Relaxed structures from a DFT study of Pt(CH2) adsorbed on Si-terminated PtSi(011) (axes b < a < c)

They can include metastable forms and reference structures, such as a clean host or a free molecule. Learned potentials proposed many of the starting structures, and made any amorphous part.

A slab (CH2Pt49Si48), relaxed in rev-vdW-DF2 with the first 48 atoms held:
100
Lattice="13.2958 0 0 -5.9615 11.8844 0 0 0 25" pbc="T T F"
Si 6.135 1.099 6
Si 12.101 1.52 6
Si 1.321 4.07 6
Si 7.286 4.491 6
Si -3.494 7.041 6
Si 2.472 7.462 6
Si 4.988 10.012 6
Si -2.342 10.433 6
Pt 3.877 0.831 6.859
Pt 8.06 2.352 6.859
Pt -0.938 3.802 6.859
Pt 3.245 5.323 6.859
Pt 7.544 6.773 6.859
Pt -1.569 8.294 6.859
Pt 2.729 9.744 6.859
Pt 6.912 11.265 6.859
Pt 10.164 0.376 7.21
Pt 1.167 1.826 7.21
Pt 5.35 3.347 7.21
Pt 9.648 4.797 7.21
Pt 0.535 6.318 7.21
Pt 4.834 7.768 7.21
Pt -4.279 9.289 7.21
Pt 0.019 10.739 7.21
Si 7.906 0.108 8.069
Si 10.422 2.658 8.069
Si 3.091 3.079 8.069
Si 5.607 5.629 8.069
Si -1.723 6.051 8.069
Si 0.793 8.601 8.069
Si 6.758 9.022 8.069
Si -4.021 11.572 8.069
Si 4.608 0.151 9.099
Si 7.124 2.701 9.099
Si -0.206 3.122 9.099
Si 2.31 5.672 9.099
Si 8.275 6.093 9.099
Si -2.505 8.643 9.099
Si 3.461 9.065 9.099
Si 5.977 11.615 9.099
Pt 0.567 0.984 9.958
Pt 4.866 2.433 9.958
Pt 9.049 3.955 9.958
Pt 0.051 5.405 9.958
Pt 4.234 6.926 9.958
Pt 8.533 8.376 9.958
Pt -0.58 9.897 9.958
Pt 3.719 11.347 9.958
Pt -2.689 6.404 10.248
Pt 6.951 0.456 10.281
Pt 11.18 1.972 10.262
Pt 2.136 3.444 10.264
Pt 6.359 4.945 10.265
Pt 1.544 7.902 10.252
Pt 5.807 9.39 10.262
Pt -3.265 10.887 10.261
Si 2.845 1.303 11.122
Si 8.941 1.649 11.105
Si -1.968 4.275 11.12
Si 4.122 4.616 11.116
Si 6.504 7.247 11.121
Si -0.7 7.584 11.088
Si 1.704 10.205 11.134
Si 7.799 10.556 11.116
Si -0.416 1.234 12.283
Si 5.533 1.645 12.291
Si 8.044 4.218 12.281
Si 0.711 4.619 12.288
Si 3.214 7.196 12.29
Si 9.186 7.599 12.279
Si -1.56 10.156 12.307
Si 4.381 10.57 12.295
Pt 10.553 1.004 13.035
Pt 1.549 2.444 13.048
Pt 5.714 3.963 13.029
Pt 10.014 5.416 13.038
Pt 5.22 8.373 13.045
Pt -3.898 9.908 13.039
Pt 0.874 6.929 13.063
Pt 0.401 11.358 13.077
Pt 3.573 0.445 13.207
Pt 7.84 1.928 13.181
Pt -1.243 3.401 13.203
Pt 3.012 4.902 13.196
Pt 7.24 6.379 13.202
Pt -1.807 7.847 13.15
Pt 2.467 9.348 13.195
Pt 6.693 10.823 13.192
Si -1.014 5.693 14.113
Si 1.298 0.174 14.17
Si 3.816 2.742 14.152
Si 9.767 3.165 14.16
Si 4.954 6.129 14.151
Si 7.489 8.674 14.158
Si 0.156 9.065 14.164
Si 2.796 11.767 14.227
Pt 1.5 10.546 15.625
C -0.189 9.29 15.96
H -1.093 9.85 16.233
H -0.018 8.409 16.594

A slab (CH2Pt49Si48), relaxed in rev-vdW-DF2 with the first 48 atoms held:
100
Lattice="13.2958 0 0 -5.9615 11.8844 0 0 0 25" pbc="T T F"
Si 6.135 1.099 6
Si 12.101 1.52 6
Si 1.321 4.07 6
Si 7.286 4.491 6
Si -3.494 7.041 6
Si 2.472 7.462 6
Si 4.988 10.012 6
Si -2.342 10.433 6
Pt 3.877 0.831 6.859
Pt 8.06 2.352 6.859
Pt -0.938 3.802 6.859
Pt 3.245 5.323 6.859
Pt 7.544 6.773 6.859
Pt -1.569 8.294 6.859
Pt 2.729 9.744 6.859
Pt 6.912 11.265 6.859
Pt 10.164 0.376 7.21
Pt 1.167 1.826 7.21
Pt 5.35 3.347 7.21
Pt 9.648 4.797 7.21
Pt 0.535 6.318 7.21
Pt 4.834 7.768 7.21
Pt -4.279 9.289 7.21
Pt 0.019 10.739 7.21
Si 7.906 0.108 8.069
Si 10.422 2.658 8.069
Si 3.091 3.079 8.069
Si 5.607 5.629 8.069
Si -1.723 6.051 8.069
Si 0.793 8.601 8.069
Si 6.758 9.022 8.069
Si -4.021 11.572 8.069
Si 4.608 0.151 9.099
Si 7.124 2.701 9.099
Si -0.206 3.122 9.099
Si 2.31 5.672 9.099
Si 8.275 6.093 9.099
Si -2.505 8.643 9.099
Si 3.461 9.065 9.099
Si 5.977 11.615 9.099
Pt 0.567 0.984 9.958
Pt 4.866 2.433 9.958
Pt 9.049 3.955 9.958
Pt 0.051 5.405 9.958
Pt 4.234 6.926 9.958
Pt 8.533 8.376 9.958
Pt -0.58 9.897 9.958
Pt 3.719 11.347 9.958
Pt 1.538 7.915 10.243
Pt 5.814 9.383 10.247
Pt 6.941 0.482 10.288
Pt 11.168 1.968 10.262
Pt 2.137 3.437 10.256
Pt 6.365 4.946 10.285
Pt -2.682 6.415 10.262
Pt -3.267 10.882 10.258
Si 2.847 1.294 11.125
Si 8.939 1.651 11.124
Si -1.976 4.273 11.122
Si 4.14 4.587 11.132
Si 6.528 7.241 11.137
Si -0.729 7.609 11.108
Si 1.699 10.226 11.08
Si 7.798 10.557 11.121
Si 3.238 7.139 12.248
Si -0.449 1.241 12.291
Si 5.532 1.661 12.317
Si 8.001 4.232 12.293
Si 0.688 4.572 12.289
Si 9.159 7.606 12.314
Si -1.594 10.155 12.311
Si 4.414 10.607 12.257
Pt 0.847 6.924 12.882
Pt 1.541 2.412 13.027
Pt 9.976 5.432 13.03
Pt 5.22 8.403 12.969
Pt 10.518 1.007 13.057
Pt 5.703 3.974 13.123
Pt 2.482 9.353 13.109
Pt -3.917 9.913 13.061
Pt 0.386 11.311 13.121
Pt 3.582 0.442 13.22
Pt 7.817 1.931 13.192
Pt -1.277 3.402 13.207
Pt 2.998 4.838 13.181
Pt -1.809 7.884 13.242
Pt 6.689 10.844 13.198
Pt 7.192 6.405 13.274
Si -1.036 5.707 14.108
Si 2.667 11.642 14.116
Si 1.294 0.184 14.184
Si 3.811 2.729 14.18
Si 9.747 3.179 14.191
Si 4.878 6.173 14.231
Si 7.448 8.694 14.166
Si 0.231 9.022 14.183
Pt 2.751 7.253 14.897
C 1.141 8.426 15.712
H 0.578 7.691 16.312
H 1.567 9.234 16.327

A slab (CH2Pt49Si48), relaxed in rev-vdW-DF2 with the first 48 atoms held:
100
Lattice="13.2958 0 0 -5.9615 11.8844 0 0 0 25" pbc="T T F"
Si 6.135 1.099 6
Si 12.101 1.52 6
Si 1.321 4.07 6
Si 7.286 4.491 6
Si -3.494 7.041 6
Si 2.472 7.462 6
Si 4.988 10.012 6
Si -2.342 10.433 6
Pt 3.877 0.831 6.859
Pt 8.06 2.352 6.859
Pt -0.938 3.802 6.859
Pt 3.245 5.323 6.859
Pt 7.544 6.773 6.859
Pt -1.569 8.294 6.859
Pt 2.729 9.744 6.859
Pt 6.912 11.265 6.859
Pt 10.164 0.376 7.21
Pt 1.167 1.826 7.21
Pt 5.35 3.347 7.21
Pt 9.648 4.797 7.21
Pt 0.535 6.318 7.21
Pt 4.834 7.768 7.21
Pt -4.279 9.289 7.21
Pt 0.019 10.739 7.21
Si 7.906 0.108 8.069
Si 10.422 2.658 8.069
Si 3.091 3.079 8.069
Si 5.607 5.629 8.069
Si -1.723 6.051 8.069
Si 0.793 8.601 8.069
Si 6.758 9.022 8.069
Si -4.021 11.572 8.069
Si 4.608 0.151 9.099
Si 7.124 2.701 9.099
Si -0.206 3.122 9.099
Si 2.31 5.672 9.099
Si 8.275 6.093 9.099
Si -2.505 8.643 9.099
Si 3.461 9.065 9.099
Si 5.977 11.615 9.099
Pt 0.567 0.984 9.958
Pt 4.866 2.433 9.958
Pt 9.049 3.955 9.958
Pt 0.051 5.405 9.958
Pt 4.234 6.926 9.958
Pt 8.533 8.376 9.958
Pt -0.58 9.897 9.958
Pt 3.719 11.347 9.958
Pt 2.122 3.41 10.236
Pt 6.95 0.467 10.261
Pt 11.176 1.972 10.265
Pt 6.372 4.943 10.272
Pt -2.677 6.414 10.265
Pt 1.545 7.918 10.259
Pt 5.803 9.382 10.283
Pt -3.267 10.882 10.262
Si 4.101 4.63 11.039
Si 2.852 1.288 11.146
Si 8.946 1.636 11.116
Si -1.978 4.272 11.13
Si 6.518 7.246 11.135
Si -0.691 7.588 11.117
Si 1.7 10.214 11.128
Si 7.798 10.556 11.13
Si -0.433 1.221 12.298
Si 5.554 1.624 12.268
Si 8.047 4.21 12.28
Si 0.689 4.615 12.267
Si 3.231 7.189 12.276
Si 9.199 7.608 12.29
Si -1.583 10.157 12.301
Si 4.397 10.545 12.298
Pt 10.535 0.982 13.041
Pt 5.717 3.939 13.012
Pt 10.014 5.413 13.048
Pt 0.896 6.934 13.019
Pt 1.547 2.43 13.059
Pt 3.01 4.912 13.095
Pt 5.195 8.337 13.115
Pt -3.895 9.919 13.054
Pt 0.405 11.341 13.055
Pt 7.847 1.913 13.194
Pt -1.239 3.397 13.211
Pt 7.254 6.392 13.229
Pt -1.799 7.851 13.2
Pt 2.435 9.345 13.214
Pt 6.685 10.804 13.214
Pt 3.601 0.462 13.271
Si 3.881 2.76 14.125
Si 4.979 6.043 14.149
Si 1.293 0.178 14.169
Si 9.779 3.154 14.167
Si -1 5.693 14.152
Si 7.503 8.668 14.172
Si 0.15 9.078 14.169
Si 2.681 11.64 14.166
Pt 2.995 4.186 15.68
C 4.376 5.692 15.909
H 3.867 6.54 16.396
H 5.2 5.31 16.534

A slab (CH2Pt49Si48), relaxed in rev-vdW-DF2 with the first 48 atoms held:
100
Lattice="13.2958 0 0 -5.9615 11.8844 0 0 0 25" pbc="T T F"
Si 6.135 1.099 6
Si 12.101 1.52 6
Si 1.321 4.07 6
Si 7.286 4.491 6
Si -3.494 7.041 6
Si 2.472 7.462 6
Si 4.988 10.012 6
Si -2.342 10.433 6
Pt 3.877 0.831 6.859
Pt 8.06 2.352 6.859
Pt -0.938 3.802 6.859
Pt 3.245 5.323 6.859
Pt 7.544 6.773 6.859
Pt -1.569 8.294 6.859
Pt 2.729 9.744 6.859
Pt 6.912 11.265 6.859
Pt 10.164 0.376 7.21
Pt 1.167 1.826 7.21
Pt 5.35 3.347 7.21
Pt 9.648 4.797 7.21
Pt 0.535 6.318 7.21
Pt 4.834 7.768 7.21
Pt -4.279 9.289 7.21
Pt 0.019 10.739 7.21
Si 7.906 0.108 8.069
Si 10.422 2.658 8.069
Si 3.091 3.079 8.069
Si 5.607 5.629 8.069
Si -1.723 6.051 8.069
Si 0.793 8.601 8.069
Si 6.758 9.022 8.069
Si -4.021 11.572 8.069
Si 4.608 0.151 9.099
Si 7.124 2.701 9.099
Si -0.206 3.122 9.099
Si 2.31 5.672 9.099
Si 8.275 6.093 9.099
Si -2.505 8.643 9.099
Si 3.461 9.065 9.099
Si 5.977 11.615 9.099
Pt 0.567 0.984 9.958
Pt 4.866 2.433 9.958
Pt 9.049 3.955 9.958
Pt 0.051 5.405 9.958
Pt 4.234 6.926 9.958
Pt 8.533 8.376 9.958
Pt -0.58 9.897 9.958
Pt 3.719 11.347 9.958
Pt -3.285 10.857 10.232
Pt 6.958 0.472 10.261
Pt 11.173 1.967 10.26
Pt 2.135 3.461 10.254
Pt 6.354 4.933 10.283
Pt -2.675 6.418 10.267
Pt 1.546 7.912 10.267
Pt 5.802 9.386 10.262
Si 2.867 1.289 11.043
Si 8.945 1.641 11.129
Si -1.975 4.272 11.119
Si 4.124 4.62 11.13
Si 6.512 7.242 11.129
Si -0.683 7.578 11.126
Si 1.704 10.213 11.118
Si 7.777 10.553 11.125
Si -0.449 1.237 12.295
Si 5.56 1.661 12.273
Si 8.031 4.201 12.3
Si 0.721 4.641 12.273
Si 3.245 7.189 12.286
Si 9.185 7.579 12.295
Si -1.576 10.112 12.27
Si 4.398 10.576 12.298
Pt 1.552 2.434 12.96
Pt 10.027 5.403 13.039
Pt 5.224 8.403 13.046
Pt -3.934 9.893 13.042
Pt 0.403 11.342 13.029
Pt 3.611 0.405 13.095
Pt 10.541 0.992 13.068
Pt 5.699 3.931 13.122
Pt 0.916 6.935 13.056
Pt 7.841 1.908 13.215
Pt -1.228 3.414 13.2
Pt 3.03 4.917 13.222
Pt 7.227 6.358 13.217
Pt -1.801 7.848 13.204
Pt 2.435 9.35 13.204
Pt 6.717 10.856 13.256
Si 1.377 0.232 14.107
Si 3.724 2.745 14.112
Si 9.784 3.161 14.172
Si -0.991 5.704 14.168
Si 4.961 6.159 14.189
Si 7.49 8.661 14.157
Si 0.148 9.089 14.161
Si 2.662 11.633 14.173
Pt 3.784 1.186 15.776
C 1.823 0.595 15.907
H 1.24 1.415 16.356
H -4.132 11.591 16.564

A slab (CH2Pt49Si48), relaxed in rev-vdW-DF2 with the first 48 atoms held:
100
Lattice="13.2958 0 0 -5.9615 11.8844 0 0 0 25" pbc="T T F"
Si 6.135 1.099 6
Si 12.101 1.52 6
Si 1.321 4.07 6
Si 7.286 4.491 6
Si -3.494 7.041 6
Si 2.472 7.462 6
Si 4.988 10.012 6
Si -2.342 10.433 6
Pt 3.877 0.831 6.859
Pt 8.06 2.352 6.859
Pt -0.938 3.802 6.859
Pt 3.245 5.323 6.859
Pt 7.544 6.773 6.859
Pt -1.569 8.294 6.859
Pt 2.729 9.744 6.859
Pt 6.912 11.265 6.859
Pt 10.164 0.376 7.21
Pt 1.167 1.826 7.21
Pt 5.35 3.347 7.21
Pt 9.648 4.797 7.21
Pt 0.535 6.318 7.21
Pt 4.834 7.768 7.21
Pt -4.279 9.289 7.21
Pt 0.019 10.739 7.21
Si 7.906 0.108 8.069
Si 10.422 2.658 8.069
Si 3.091 3.079 8.069
Si 5.607 5.629 8.069
Si -1.723 6.051 8.069
Si 0.793 8.601 8.069
Si 6.758 9.022 8.069
Si -4.021 11.572 8.069
Si 4.608 0.151 9.099
Si 7.124 2.701 9.099
Si -0.206 3.122 9.099
Si 2.31 5.672 9.099
Si 8.275 6.093 9.099
Si -2.505 8.643 9.099
Si 3.461 9.065 9.099
Si 5.977 11.615 9.099
Pt 0.567 0.984 9.958
Pt 4.866 2.433 9.958
Pt 9.049 3.955 9.958
Pt 0.051 5.405 9.958
Pt 4.234 6.926 9.958
Pt 8.533 8.376 9.958
Pt -0.58 9.897 9.958
Pt 3.719 11.347 9.958
Pt 11.174 1.964 10.245
Pt 6.955 0.469 10.263
Pt 2.14 3.44 10.265
Pt 6.36 4.937 10.26
Pt -2.674 6.417 10.284
Pt 1.536 7.917 10.257
Pt 5.805 9.385 10.269
Pt -3.269 10.885 10.263
Si 2.849 1.297 11.14
Si 8.945 1.637 11.118
Si -1.956 4.269 11.12
Si 4.129 4.604 11.13
Si 6.513 7.239 11.115
Si 1.711 10.211 11.123
Si 7.797 10.554 11.118
Si -0.694 7.592 11.156
Si -0.419 1.233 12.303
Si 5.553 1.618 12.281
Si 8.05 4.177 12.273
Si 0.721 4.59 12.278
Si 3.272 7.135 12.294
Si 9.204 7.592 12.261
Si -1.573 10.126 12.287
Si 4.419 10.546 12.276
Pt 0.978 6.981 12.942
Pt 10.542 0.951 13.019
Pt 1.591 2.407 13.043
Pt 5.76 3.919 13.03
Pt -3.895 9.887 13.039
Pt 0.424 11.312 13.05
Pt 9.98 5.402 13.077
Pt 5.23 8.354 13.054
Pt 3.621 0.406 13.214
Pt 7.849 1.883 13.207
Pt -1.298 3.373 13.186
Pt 7.258 6.376 13.193
Pt 2.494 9.368 13.205
Pt 6.711 10.81 13.205
Pt 3.106 4.811 13.28
Pt -1.797 7.849 13.269
Si 1.327 0.17 14.147
Si 9.769 3.123 14.145
Si 0.189 9.039 14.081
Si 3.903 2.667 14.224
Si 4.999 6.086 14.16
Si 7.513 8.656 14.177
Si 2.702 11.637 14.183
Si -1.384 5.791 14.449
Pt 0.775 4.793 14.72
C -0.761 5.365 16.1
H -1.198 4.525 16.651
H -0.393 6.172 16.746
